Relaxed structures from a DFT study of an O vacancy holding one H in amorphous InGaZnO4 of low density (5.24 g/cm³)

They can include metastable forms and reference structures, such as a clean host or a free molecule. Learned potentials proposed many of the starting structures, and made any amorphous part.

A periodic cell (Ga24HIn24O95Zn24, charge -1), relaxed in HSE06:
168
Lattice="13.1922 0 0 0 13.1922 0 0 0 13.1922" pbc="T T T"
O 3.781 1.821 0.164
Ga 8.37 0.792 0.312
O 9.93 6.858 0.39
O 6.074 8.263 0.351
O 12.362 11.793 0.415
In 11.714 0.6 0.507
O 2.804 12.459 0.549
O 0.688 0.817 0.895
O 11.569 2.66 0.856
O 7.21 5.444 0.886
Zn 12.846 4.068 0.976
Ga 9.942 3.353 1.254
O 12.839 6.046 1.314
O 8.504 2.272 1.397
Zn 7.286 11.239 1.436
O 1.43 9.818 1.497
In 1.031 11.903 1.575
Zn 4.445 6.257 1.652
O 5.43 12.128 1.671
O 8.468 12.735 1.66
O 3.39 4.611 1.774
In 4.157 0.589 1.992
O 2.716 7.296 1.992
Zn 1.125 2.151 2.236
In 10.846 6.533 2.22
Zn 5.927 8.621 2.266
In 1.558 5.635 2.453
O 11.023 0.363 2.554
O 10.251 4.56 2.598
Ga 7.459 5.919 2.617
O 4.26 9.589 2.619
Ga 2.555 8.966 2.748
Zn 7.35 2.422 2.932
O 0.53 3.865 2.91
O 7.211 9.922 2.854
O 2.824 1.83 3.007
O 5.493 1.979 2.953
O 5.779 6.728 2.965
Zn 4.08 3.344 3.111
O 8.883 7.024 3.084
Ga 9.314 13.189 3.279
O 0.162 11.902 3.434
O 3.136 12.352 3.401
O 7.246 4.317 3.515
In 4.883 11.246 3.673
O 11.89 7.469 3.762
Ga 12.303 0.152 3.872
Zn 8.357 8.775 3.939
O 0.444 1.404 4.152
O 8.674 1.492 4.218
O 1.824 9.23 4.43
O 9.129 11.759 4.428
O 6.08 12.789 4.374
Zn 10.165 4.561 4.51
O 1.392 6.236 4.455
In 2.319 0.49 4.75
O 4.095 4.369 4.72
Zn 5.019 6.037 4.711
Zn 11.499 9.013 4.683
Zn 5.461 1.3 4.937
Zn 0.828 10.832 4.942
In 0.128 3.298 5.026
Ga 12.84 6.436 4.969
O 11.963 4.879 5.08
Ga 7.217 4.174 5.327
O 9.745 9.28 5.341
O 11.32 0.112 5.358
O 4.268 7.674 5.376
O 7.258 8.069 5.377
O 5.572 10.425 5.523
In 7.332 11.581 5.492
In 2.282 7.662 5.718
Zn 10.635 11.496 5.705
O 3.728 1.601 5.757
O 8.89 4.793 5.807
O 12.328 10.249 5.813
O 6.726 2.531 5.892
Ga 5.668 8.673 5.978
Ga 8.253 1.5 6.054
O 6.319 5.564 6.137
O 1.685 12.158 6.099
Ga 3.478 3.397 6.159
Zn 8.099 6.557 6.214
O 1.678 3.691 6.362
O 0.121 7.369 6.542
O 12.406 2.598 6.808
O 7.662 13.152 6.802
Ga 9.374 9.117 7.135
In 11.268 0.993 7.269
O 9.416 2.241 7.328
O 7.997 10.384 7.411
Zn 12.529 9.097 7.52
O 10.34 12.218 7.529
O 9.038 7.393 7.645
O 4.356 3.828 7.693
O 2.573 7.139 7.793
Zn 5.958 4.908 7.91
O 5.634 8.53 7.859
Ga 1.289 12.101 7.869
Zn 0.588 3.277 7.959
Ga 0.876 6.546 8.144
O 10.749 9.587 8.29
Zn 8.512 12.292 8.267
O 13.034 13.158 8.305
O 0.418 10.505 8.522
Ga 9.104 3.552 8.627
O 7.734 4.786 8.681
Ga 6.844 9.643 8.688
O 0.271 5.029 8.896
In 11.686 11.616 8.987
O 2.627 12.506 9.044
In 4.214 7.663 9.121
O 13.132 7.787 9.18
O 10.31 4.909 9.389
O 11.03 0.631 9.543
O 1.074 2.212 9.546
O 5 5.725 9.499
In 8.787 6.529 9.508
O 3.151 9.418 9.63
O 6.052 11.018 9.553
In 3.981 3.746 9.687
In 4.06 11.304 9.812
Zn 11.9 6.288 9.876
O 7.972 8.79 9.862
O 4.265 1.744 9.999
Ga 12.801 1.075 10.11
In 1.148 9.193 10.126
O 8.416 12.68 10.112
Zn 2.503 0.921 10.221
Zn 9.901 9.429 10.164
O 9.168 2.61 10.257
Ga 9.544 0.831 10.624
O 10.428 7.459 10.591
O 11.285 10.737 10.776
O 2.612 4.532 10.94
In 0.674 3.919 11.041
O 5.39 7.965 10.954
H 13.102 13.078 11.103
O 12.257 2.565 11.161
In 10.691 3.835 11.186
Zn 6.853 12.163 11.166
O 7.806 6.3 11.416
O 4.706 12.473 11.438
In 5.82 5.715 11.46
O 12.367 5.387 11.569
O 5.163 3.748 11.723
In 5.207 1.546 11.802
O 0.891 10.462 11.773
O 1.452 7.804 11.937
In 7.232 8.965 11.915
O 9.201 9.411 12.213
O 6.996 0.726 12.319
Ga 12.272 10.538 12.296
Ga 10.426 8.109 12.37
O 9.935 0.708 12.471
Ga 4.512 8.032 12.587
Ga 2.156 0.756 12.685
Zn 13.128 6.864 12.712
O 3.556 9.563 12.733
O 6.671 10.862 12.678
O 9.588 4.226 12.837
O 12.064 8.733 12.841
In 3.312 4.04 12.923
O 4.286 6.215 12.86
Ga 8.58 5.731 12.998
Ga 1.734 9.284 12.969
O 1.245 3.73 13.129
In 4.577 11.321 13.183

A periodic cell (Ga24HIn24O95Zn24, charge +1), relaxed in r2SCAN:
168
Lattice="13.1922 0 0 0 13.1922 0 0 0 13.1922" pbc="T T T"
H 0.666 1.595 0.287
O 9.908 6.764 0.339
Ga 8.174 0.717 0.4
O 11.415 2.727 0.352
O 6.047 8.316 0.394
O 12.295 11.768 0.492
O 2.627 12.445 0.505
In 11.484 0.514 0.597
O 7.177 5.42 0.849
Zn 12.773 4.061 0.892
O 0.379 0.998 1.016
Ga 9.798 3.371 1.052
O 12.794 6.019 1.296
O 8.394 2.262 1.358
Zn 7.2 11.177 1.437
O 1.363 9.786 1.551
In 0.962 11.861 1.586
O 5.355 12.155 1.605
Zn 4.38 6.226 1.711
O 3.277 4.585 1.784
O 8.352 12.689 1.767
In 4.013 0.585 1.855
O 2.687 7.313 2.041
In 10.804 6.537 2.2
Zn 5.865 8.6 2.318
Zn 1.05 2.247 2.377
O 10.242 4.49 2.445
In 1.467 5.685 2.465
O 10.934 0.455 2.633
Ga 7.409 5.884 2.581
O 4.222 9.622 2.623
O 5.433 1.931 2.847
Ga 2.524 8.985 2.802
O 2.783 1.859 2.941
Zn 7.3 2.397 2.944
O 0.364 3.936 2.871
O 7.141 9.93 2.909
O 5.746 6.714 2.98
Zn 4.104 3.348 3.071
O 8.837 6.969 3.1
O 0.11 11.997 3.436
O 3.084 12.369 3.363
Ga 9.236 13.161 3.36
O 7.19 4.285 3.498
O 11.854 7.569 3.698
In 4.876 11.289 3.663
Ga 12.261 0.24 3.915
Zn 8.262 8.708 3.965
O 0.388 1.51 4.2
O 8.634 1.503 4.229
Zn 10.042 4.568 4.354
O 6.13 12.807 4.36
O 1.286 6.25 4.473
O 1.772 9.279 4.473
O 9.191 11.758 4.569
In 2.269 0.522 4.718
O 4.166 4.384 4.653
Zn 11.371 9.068 4.673
Zn 5.045 6.079 4.773
Zn 5.436 1.297 4.894
Zn 0.722 10.845 4.919
In 0.078 3.46 5.031
O 11.825 4.965 5.019
Ga 12.724 6.526 4.96
Ga 7.172 4.16 5.321
O 11.323 0.191 5.434
O 4.226 7.693 5.402
O 7.159 8.061 5.436
O 9.632 9.13 5.362
O 5.51 10.477 5.549
In 7.319 11.565 5.542
O 8.863 4.79 5.747
In 2.227 7.661 5.728
O 3.699 1.611 5.753
O 12.221 10.298 5.821
O 6.703 2.5 5.895
Zn 10.683 11.601 5.876
Ga 5.588 8.73 6.04
O 1.399 12.297 6.047
Ga 8.268 1.516 6.076
Ga 3.486 3.455 6.082
O 6.31 5.531 6.211
Zn 8.069 6.541 6.207
O 1.704 3.844 6.264
O 0.04 7.435 6.547
O 12.514 2.747 6.895
O 7.75 13.147 6.851
Ga 9.272 9.059 7.156
In 11.421 1.136 7.275
O 9.509 2.225 7.306
O 7.974 10.434 7.441
Zn 12.422 9.137 7.529
O 4.379 3.819 7.614
O 8.929 7.34 7.722
O 2.529 7.121 7.798
Ga 1.239 12.144 7.838
O 10.571 12.469 7.809
O 5.51 8.712 7.932
Zn 0.775 3.357 7.957
Zn 6.044 4.742 7.969
Ga 0.804 6.621 8.147
O 10.653 9.658 8.246
Zn 8.629 12.314 8.282
O 0.377 10.592 8.533
O 2.886 12.458 8.594
O 0.035 0.167 8.654
Ga 9.256 3.414 8.717
Ga 6.792 9.766 8.747
O 7.783 4.542 8.805
O 0.299 5.081 8.942
Zn 3.177 1.075 8.965
In 4.166 7.624 9.139
O 1.971 2.564 9.243
O 13.008 7.819 9.179
In 11.776 11.617 9.259
O 10.351 4.79 9.512
O 5.019 5.677 9.482
In 8.778 6.359 9.544
In 3.771 3.814 9.562
O 3.004 9.36 9.643
O 6.029 11.168 9.672
O 4.656 1.893 9.825
In 3.977 11.165 9.777
Zn 11.839 6.239 9.921
O 7.923 8.907 9.889
Zn 9.857 9.356 10.114
O 9.718 2.228 10.151
In 0.987 9.196 10.207
O 8.772 12.422 10.171
Ga 0.197 0.884 10.466
O 12.66 2.583 10.608
O 10.368 7.405 10.61
Ga 9.919 0.519 10.813
O 11.492 10.271 10.773
O 11.717 13.154 10.811
In 0.811 4.122 10.95
O 5.302 7.963 10.974
O 2.729 4.762 11.054
Zn 7.147 12.036 11.162
In 10.93 3.61 11.3
O 7.698 6.407 11.403
O 3.973 12.467 11.426
In 5.719 5.696 11.496
O 12.364 5.327 11.623
In 5.33 1.694 11.724
In 7.212 8.884 11.92
O 0.865 10.493 11.882
O 5.184 3.751 11.994
O 1.341 7.801 11.95
Ga 2.431 0.269 12.088
O 6.901 0.539 12.28
O 9.167 9.425 12.264
Ga 10.374 8.101 12.384
Ga 12.235 10.447 12.429
O 9.381 4.136 12.59
Ga 4.483 8.021 12.645
O 6.594 10.867 12.63
O 9.753 0.552 12.651
Zn 13.036 6.885 12.754
O 3.497 9.532 12.755
Ga 8.522 5.709 12.914
O 4.243 6.23 12.947
O 3.61 1.623 12.992
In 3.25 3.952 12.968
O 11.991 8.669 13.029
Ga 1.693 9.242 13.028
O 1.163 3.51 13.053
In 4.522 11.28 13.145

A periodic cell (Ga24HIn24O95Zn24, charge +1), relaxed in HSE06:
168
Lattice="13.1922 0 0 0 13.1922 0 0 0 13.1922" pbc="T T T"
H 0.634 1.583 0.283
O 9.937 6.712 0.314
Ga 8.18 0.726 0.401
O 11.418 2.723 0.371
O 6.02 8.346 0.37
O 12.277 11.766 0.467
O 2.608 12.459 0.528
In 11.469 0.512 0.615
O 7.189 5.43 0.837
Zn 12.783 4.056 0.905
O 0.353 0.997 1.016
Ga 9.806 3.376 1.054
O 12.803 6.016 1.307
O 8.406 2.266 1.358
Zn 7.2 11.185 1.433
O 1.363 9.788 1.536
In 0.925 11.847 1.545
O 5.34 12.145 1.601
Zn 4.363 6.235 1.687
O 3.272 4.588 1.774
O 8.355 12.697 1.766
In 4.024 0.573 1.883
O 2.671 7.31 2.053
In 10.79 6.524 2.19
Zn 5.849 8.604 2.3
Zn 1.062 2.232 2.376
O 10.25 4.488 2.451
In 1.468 5.682 2.473
O 10.942 0.42 2.643
Ga 7.404 5.886 2.567
O 4.213 9.624 2.645
Ga 2.518 8.986 2.796
O 2.79 1.851 2.936
O 5.438 1.929 2.853
Zn 7.307 2.405 2.94
O 0.387 3.928 2.878
O 7.133 9.924 2.891
O 5.74 6.711 2.958
Zn 4.1 3.347 3.07
O 8.831 6.979 3.057
O 0.146 12.001 3.416
O 3.147 12.39 3.41
Ga 9.237 13.146 3.367
O 7.196 4.293 3.493
O 11.826 7.524 3.711
In 4.9 11.279 3.67
Ga 12.281 0.224 3.912
Zn 8.244 8.695 3.954
O 0.403 1.496 4.202
O 8.649 1.492 4.23
Zn 10.081 4.557 4.371
O 6.148 12.796 4.365
O 1.289 6.259 4.472
O 1.776 9.268 4.471
O 9.188 11.754 4.586
In 2.281 0.515 4.727
O 4.163 4.389 4.651
Zn 11.344 9.041 4.665
Zn 5.059 6.084 4.769
Zn 5.443 1.289 4.89
Zn 0.73 10.842 4.914
In 0.102 3.437 5.034
O 11.858 4.934 5.041
Ga 12.731 6.506 4.965
Ga 7.189 4.162 5.311
O 11.354 0.168 5.433
O 4.228 7.684 5.433
O 7.138 8.035 5.419
O 9.613 9.091 5.367
O 5.535 10.474 5.548
In 7.322 11.581 5.562
O 3.702 1.614 5.74
O 8.869 4.806 5.731
In 2.233 7.658 5.719
O 12.22 10.276 5.79
O 6.725 2.503 5.88
Zn 10.697 11.589 5.879
Ga 5.593 8.732 6.043
Ga 8.278 1.515 6.073
Ga 3.493 3.453 6.074
O 1.404 12.293 6.052
O 6.313 5.508 6.213
Zn 8.055 6.539 6.227
O 1.713 3.837 6.257
O 0.038 7.423 6.548
O 12.537 2.71 6.885
O 7.763 13.155 6.857
Ga 9.253 9.048 7.156
In 11.427 1.124 7.256
O 9.527 2.217 7.303
O 7.976 10.438 7.443
Zn 12.424 9.148 7.519
O 4.377 3.795 7.617
O 2.524 7.149 7.796
O 8.847 7.358 7.772
Ga 1.248 12.148 7.841
O 10.598 12.464 7.82
O 5.524 8.726 7.936
Zn 0.777 3.365 7.954
Zn 6.043 4.72 7.971
Ga 0.807 6.628 8.141
O 10.649 9.631 8.22
Zn 8.652 12.32 8.283
O 0.377 10.596 8.543
O 2.893 12.462 8.59
O 0.051 0.159 8.668
Ga 9.264 3.391 8.722
O 7.795 4.512 8.796
Ga 6.785 9.802 8.753
O 0.326 5.088 8.943
Zn 3.205 1.074 8.987
In 4.182 7.629 9.116
O 1.975 2.553 9.234
O 13.02 7.822 9.184
In 11.804 11.642 9.277
In 3.745 3.813 9.543
O 10.358 4.783 9.508
O 4.999 5.672 9.478
In 8.784 6.306 9.548
O 3.019 9.359 9.642
O 5.998 11.211 9.641
In 3.964 11.17 9.774
O 4.656 1.922 9.87
Zn 11.839 6.255 9.928
O 7.911 9.02 9.942
Zn 9.853 9.343 10.081
O 9.731 2.236 10.162
In 1.02 9.176 10.196
O 8.747 12.476 10.169
Ga 0.207 0.903 10.47
O 12.671 2.601 10.621
O 10.34 7.409 10.606
Ga 9.923 0.527 10.823
O 11.392 10.338 10.783
O 11.721 13.183 10.798
In 0.811 4.135 10.963
O 5.299 7.964 10.952
O 2.735 4.724 11.06
Zn 7.111 12.08 11.14
In 10.939 3.616 11.298
O 7.69 6.357 11.374
O 3.93 12.431 11.433
In 5.697 5.711 11.486
O 12.368 5.333 11.614
In 5.354 1.759 11.757
O 1.339 7.804 11.95
In 7.2 8.936 11.94
O 0.822 10.468 11.852
Ga 2.442 0.284 12.108
O 5.197 3.785 12.062
O 6.9 0.577 12.287
Ga 10.343 8.09 12.389
O 9.132 9.394 12.379
Ga 12.198 10.438 12.41
O 9.395 4.123 12.587
Ga 4.471 8.042 12.611
O 6.568 10.903 12.613
O 9.76 0.551 12.659
O 3.482 9.548 12.75
Zn 13.03 6.89 12.766
Ga 8.522 5.691 12.893
O 4.233 6.261 12.925
O 3.633 1.616 12.999
In 3.246 3.941 12.974
O 11.972 8.663 12.996
Ga 1.68 9.251 13.012
O 1.168 3.514 13.051
In 4.505 11.289 13.146

A periodic cell (Ga24HIn24O95Zn24, charge +1), relaxed in r2SCAN:
168
Lattice="13.1922 0 0 0 13.1922 0 0 0 13.1922" pbc="T T T"
O 9.856 6.772 0.344
Ga 8.117 0.741 0.412
O 11.46 2.705 0.368
O 6.036 8.216 0.392
O 12.245 11.717 0.526
In 11.557 0.515 0.567
O 2.619 12.451 0.556
O 7.172 5.34 0.85
O 0.518 0.828 0.962
Ga 9.82 3.33 1.042
Zn 12.733 4.042 0.98
O 12.744 6.033 1.344
O 8.379 2.283 1.372
Zn 7.183 11.178 1.432
O 1.349 9.765 1.562
In 0.904 11.831 1.639
O 5.316 12.117 1.648
Zn 4.416 6.221 1.674
O 3.365 4.564 1.776
O 8.296 12.714 1.791
In 3.998 0.532 1.969
O 2.698 7.302 1.951
In 10.779 6.541 2.203
Zn 1.065 2.113 2.288
Zn 5.868 8.594 2.297
O 10.261 4.468 2.431
In 1.5 5.635 2.359
O 10.944 0.44 2.617
Ga 7.409 5.855 2.571
O 4.22 9.577 2.668
O 0.454 3.849 2.823
Ga 2.516 8.949 2.793
O 5.434 1.892 2.92
O 7.134 9.924 2.905
Zn 7.306 2.392 2.955
O 5.755 6.698 2.965
O 2.783 1.844 3.073
Zn 4.12 3.334 3.056
O 8.825 6.952 3.095
Ga 9.243 13.157 3.35
O 7.168 4.271 3.51
O 0.077 11.932 3.509
O 3.102 12.35 3.482
O 11.826 7.566 3.717
In 4.89 11.236 3.705
Ga 12.242 0.205 3.924
Zn 8.271 8.711 3.95
O 0.384 1.466 4.178
O 8.637 1.497 4.237
Zn 10.073 4.533 4.343
O 1.319 6.264 4.371
O 6.105 12.779 4.431
O 1.783 9.281 4.475
O 9.203 11.768 4.582
O 4.248 4.312 4.678
Zn 5.073 6.053 4.743
Zn 11.398 9.066 4.707
In 2.245 0.508 4.793
Zn 5.465 1.295 4.913
Ga 12.765 6.505 4.904
In 0.117 3.426 4.961
O 11.874 4.933 4.964
Zn 0.75 10.843 5
Ga 7.182 4.14 5.33
O 9.637 9.155 5.348
O 11.294 0.208 5.446
O 4.238 7.646 5.397
O 7.172 8.027 5.4
O 5.54 10.437 5.58
In 7.343 11.547 5.571
O 8.883 4.765 5.727
In 2.236 7.645 5.699
O 6.708 2.482 5.921
O 12.23 10.294 5.875
Zn 10.697 11.61 5.905
O 3.713 1.535 6.004
Ga 5.608 8.681 6.032
Ga 8.283 1.501 6.081
Ga 3.491 3.495 6.109
O 1.325 12.354 6.134
O 1.72 3.906 6.209
O 6.333 5.531 6.196
Zn 8.113 6.531 6.166
O 0.077 7.409 6.503
O 12.566 2.723 6.854
O 7.787 13.138 6.879
Ga 9.303 9.063 7.146
In 11.391 1.185 7.27
O 9.504 2.268 7.297
O 8.001 10.429 7.45
O 4.45 3.719 7.625
Zn 12.432 9.216 7.586
O 8.978 7.332 7.675
O 2.54 7.189 7.805
Zn 0.74 3.5 7.912
O 5.559 8.648 7.916
O 10.62 12.521 7.878
Zn 3.83 1.141 8.001
Zn 6.041 4.809 7.955
Ga 1.319 12.236 7.95
Ga 0.814 6.68 8.122
O 10.642 9.692 8.261
Zn 8.652 12.307 8.328
O 3.046 12.564 8.464
O 0.421 10.667 8.597
O 2.193 2.423 8.725
Ga 9.244 3.466 8.704
Ga 6.81 9.732 8.734
O 7.774 4.585 8.802
O 0.131 0.209 8.878
O 0.326 5.137 8.934
In 4.174 7.66 9.144
O 13.025 7.891 9.151
H 1.815 1.709 9.251
In 11.841 11.723 9.345
O 5.007 5.674 9.448
O 10.347 4.848 9.473
In 8.736 6.431 9.528
O 4.747 1.686 9.615
In 3.961 3.639 9.622
O 6.089 11.144 9.65
O 3.077 9.461 9.667
In 4.035 11.321 9.77
Zn 11.782 6.358 9.867
O 7.915 8.821 9.872
O 9.758 2.267 10.123
Zn 9.832 9.42 10.122
In 1.066 9.234 10.203
O 8.731 12.466 10.216
O 12.761 2.731 10.577
O 10.326 7.466 10.588
Ga 0.099 0.945 10.706
O 11.441 10.356 10.797
O 11.655 0.052 10.945
Ga 9.838 0.578 10.876
O 2.732 4.601 10.91
In 0.755 4.4 11.039
O 5.3 7.931 10.973
In 10.944 3.676 11.244
Zn 7.078 12.054 11.205
In 5.735 5.608 11.436
O 7.687 6.351 11.404
O 4.266 12.502 11.457
In 5.044 1.364 11.626
O 12.251 5.479 11.588
O 5.095 3.59 11.716
O 1.334 7.782 11.949
In 7.178 8.878 11.921
O 0.845 10.469 11.905
O 9.131 9.434 12.247
O 6.834 0.561 12.311
Ga 10.324 8.097 12.379
Ga 12.213 10.426 12.444
O 9.427 4.123 12.59
Ga 4.472 7.968 12.631
O 9.727 0.618 12.711
Ga 1.85 0.662 12.675
O 6.58 10.829 12.673
Zn 13.003 6.922 12.816
O 3.503 9.493 12.799
In 3.286 3.998 12.918
Ga 8.514 5.667 12.917
O 4.258 6.139 12.882
O 11.944 8.656 13.026
Ga 1.696 9.222 13.04
O 3.425 1.733 13.089
O 1.18 4.013 13.113
In 4.476 11.298 13.145

A periodic cell (Ga24HIn24O95Zn24, charge +1), relaxed in HSE06:
168
Lattice="13.1922 0 0 0 13.1922 0 0 0 13.1922" pbc="T T T"
O 9.859 6.759 0.33
Ga 8.124 0.751 0.409
O 11.47 2.686 0.43
O 6.032 8.232 0.365
O 12.237 11.72 0.502
In 11.55 0.516 0.588
O 2.616 12.462 0.59
O 7.185 5.332 0.838
O 0.507 0.817 0.988
Zn 12.747 4.041 0.986
Ga 9.834 3.329 1.054
O 12.744 6.036 1.348
O 8.384 2.292 1.364
Zn 7.189 11.187 1.432
O 1.359 9.775 1.548
In 0.875 11.824 1.611
Zn 4.393 6.223 1.655
O 5.306 12.107 1.652
O 3.354 4.562 1.765
O 8.301 12.725 1.79
In 4.003 0.51 2.011
O 2.682 7.3 1.962
In 10.765 6.53 2.191
Zn 1.069 2.1 2.312
Zn 5.856 8.592 2.276
O 10.258 4.474 2.44
In 1.494 5.637 2.364
O 10.949 0.403 2.627
Ga 7.4 5.848 2.556
O 4.217 9.573 2.695
O 0.469 3.848 2.832
Ga 2.514 8.952 2.789
O 5.428 1.885 2.924
Zn 7.303 2.394 2.944
O 5.745 6.689 2.942
O 7.127 9.913 2.887
O 2.786 1.825 3.084
Zn 4.106 3.331 3.058
O 8.813 6.95 3.058
Ga 9.242 13.143 3.359
O 7.159 4.272 3.503
O 0.114 11.943 3.5
O 3.166 12.363 3.546
O 11.796 7.524 3.73
In 4.92 11.221 3.716
Ga 12.258 0.195 3.92
Zn 8.249 8.688 3.942
O 0.39 1.457 4.199
O 8.639 1.486 4.235
Zn 10.096 4.534 4.359
O 1.315 6.274 4.364
O 6.125 12.766 4.445
O 1.783 9.27 4.472
O 9.2 11.761 4.598
O 4.242 4.308 4.683
Zn 5.075 6.056 4.738
Zn 11.367 9.038 4.704
In 2.25 0.496 4.815
Zn 5.453 1.279 4.909
Ga 12.767 6.488 4.909
In 0.133 3.414 4.962
O 11.894 4.907 4.988
Zn 0.754 10.839 5
Ga 7.176 4.136 5.318
O 9.612 9.121 5.349
O 11.294 0.197 5.43
O 4.232 7.637 5.424
O 7.143 7.993 5.382
O 5.572 10.429 5.578
In 7.351 11.558 5.596
O 8.87 4.769 5.709
In 2.233 7.642 5.692
O 12.224 10.274 5.849
O 6.706 2.478 5.906
Zn 10.715 11.6 5.904
O 3.708 1.534 6.003
Ga 5.606 8.677 6.036
Ga 8.268 1.502 6.071
Ga 3.492 3.485 6.111
O 1.725 3.914 6.189
O 6.319 5.504 6.199
Zn 8.086 6.518 6.185
O 1.325 12.348 6.15
O 0.081 7.395 6.499
O 12.589 2.69 6.85
O 7.825 13.139 6.887
Ga 9.283 9.047 7.144
In 11.342 1.215 7.212
O 9.488 2.286 7.285
O 8.005 10.432 7.457
O 4.423 3.701 7.646
Zn 12.424 9.242 7.595
O 8.914 7.338 7.702
O 2.535 7.221 7.805
Zn 0.756 3.52 7.894
O 5.565 8.662 7.921
O 10.684 12.551 7.904
Zn 3.821 1.14 8.024
Zn 6.019 4.797 7.962
Ga 1.367 12.21 7.963
Ga 0.818 6.692 8.118
O 10.627 9.672 8.235
Zn 8.702 12.307 8.332
O 3.108 12.517 8.422
O 0.429 10.666 8.602
O 2.159 2.366 8.693
Ga 9.228 3.467 8.71
Ga 6.81 9.749 8.742
O 7.767 4.581 8.798
O 0.345 5.147 8.926
O 0.267 0.189 8.975
H 1.657 1.611 9.024
In 4.183 7.668 9.13
O 13.039 7.902 9.153
O 4.983 5.675 9.45
In 11.913 11.791 9.38
O 10.339 4.856 9.462
In 8.733 6.414 9.535
O 4.741 1.692 9.643
In 3.948 3.621 9.634
O 6.088 11.16 9.649
O 3.09 9.468 9.679
In 4.05 11.323 9.783
Zn 11.783 6.388 9.871
O 7.909 8.869 9.901
O 9.755 2.287 10.125
Zn 9.839 9.431 10.104
In 1.091 9.226 10.197
O 8.734 12.51 10.216
O 12.758 2.746 10.611
O 10.307 7.475 10.585
Ga 0.14 0.973 10.765
O 11.405 10.421 10.785
O 11.673 0.101 10.94
Ga 9.853 0.6 10.882
O 2.718 4.564 10.905
In 0.75 4.405 11.039
O 5.302 7.938 10.953
In 10.944 3.701 11.215
Zn 7.077 12.086 11.197
In 5.722 5.612 11.425
O 7.683 6.299 11.384
O 4.254 12.505 11.464
In 5.037 1.375 11.645
O 12.258 5.492 11.569
O 5.082 3.603 11.725
In 7.174 8.922 11.925
O 0.828 10.462 11.883
O 1.337 7.798 11.95
O 6.827 0.584 12.32
O 9.12 9.433 12.283
Ga 10.303 8.098 12.379
Ga 12.197 10.425 12.421
O 9.472 4.126 12.598
Ga 4.476 7.982 12.602
O 9.736 0.621 12.715
Ga 1.857 0.677 12.711
O 6.572 10.854 12.666
Zn 13.002 6.93 12.819
O 3.511 9.508 12.802
In 3.279 3.997 12.915
Ga 8.518 5.651 12.903
O 4.255 6.158 12.861
O 11.932 8.661 12.991
Ga 1.702 9.24 13.026
O 3.429 1.74 13.095
O 1.183 4.033 13.104
In 4.476 11.314 13.146
